Relaxed crystal structures

CuCl2 (Pnnm), relaxed in r2SCAN:
{"group": "Pnnm", "cell": {"a": 6.827, "b": 5.999, "c": 3.303}, "sites": [["Cu", "2a", 0, 0, 0], ["Cl", "4g", 0.3706, 0.2865, 0]]}

CuCl2 (C2/m), relaxed in r2SCAN:
{"group": "C2/m", "cell": {"a": 6.97, "b": 3.295, "c": 6.844, "beta": 119.23}, "sites": [["Cu", "2a", 0, 0, 0], ["Cl", "4i", 0.278, 0, 0.7728]]}
